Relaxed crystal structures

Sc2ON (P4/nmm), relaxed in r2SCAN:
{"group": "P4/nmm", "origin": 2, "cell": {"a": 3.161, "c": 8.956}, "sites": [["Sc", "2c", 0.25, 0.25, 0.1188], ["Sc", "2c", 0.25, 0.25, 0.6345], ["O", "2c", 0.25, 0.25, 0.381], ["N", "2c", 0.25, 0.25, 0.8711]]}

ScTaCN (P4/mmm), relaxed in r2SCAN:
{"group": "P4/mmm", "cell": {"a": 3.155, "c": 4.465}, "sites": [["Sc", "1a", 0, 0, 0], ["Ta", "1d", 0.5, 0.5, 0.5], ["C", "1b", 0, 0, 0.5], ["N", "1c", 0.5, 0.5, 0]]}

Sc2CF (R-3m), relaxed in PBEsol:
{"group": "R-3m", "cell": {"a": 3.285, "c": 16.296}, "sites": [["Sc", "6c", 0, 0, 0.2382], ["F", "3a", 0, 0, 0], ["C", "3b", 0, 0, 0.5]]}

HgScO2 (R-3m), relaxed in PBEsol:
{"group": "R-3m", "cell": {"a": 3.167, "c": 20.054}, "sites": [["Hg", "3a", 0, 0, 0], ["Sc", "3b", 0, 0, 0.5], ["O", "6c", 0, 0, 0.1149]]}

ScZrN2 (P4/mmm), relaxed in PBEsol:
{"group": "P4/mmm", "cell": {"a": 3.191, "c": 13.517}, "sites": [["Sc", "1a", 0, 0, 0], ["Sc", "2h", 0.5, 0.5, 0.1618], ["Zr", "2g", 0, 0, 0.3292], ["Zr", "1d", 0.5, 0.5, 0.5], ["N", "1c", 0.5, 0.5, 0], ["N", "2g", 0, 0, 0.1655], ["N", "2h", 0.5, 0.5, 0.3292], ["N", "1b", 0, 0, 0.5]]}

Sc3ZrON3 (P4mm), relaxed in r2SCAN:
{"group": "P4mm", "cell": {"a": 3.189, "c": 9.019}, "sites": [["Sc", "1a", 0, 0, 0.119], ["O", "1a", 0, 0, 0.3728], ["Zr", "1a", 0, 0, 0.6358], ["N", "1a", 0, 0, 0.8795], ["N", "1b", 0.5, 0.5, 0.1328], ["Sc", "1b", 0.5, 0.5, 0.3711], ["N", "1b", 0.5, 0.5, 0.6222], ["Sc", "1b", 0.5, 0.5, 0.879]]}

Sc2HfTaCN3 (P4mm), relaxed in r2SCAN:
{"group": "P4mm", "cell": {"a": 3.169, "c": 9.012}, "sites": [["Sc", "1a", 0, 0, 0.123], ["C", "1a", 0, 0, 0.3727], ["Hf", "1a", 0, 0, 0.6227], ["N", "1a", 0, 0, 0.8696], ["N", "1b", 0.5, 0.5, 0.1241], ["Ta", "1b", 0.5, 0.5, 0.3657], ["N", "1b", 0.5, 0.5, 0.6244], ["Sc", "1b", 0.5, 0.5, 0.8798]]}
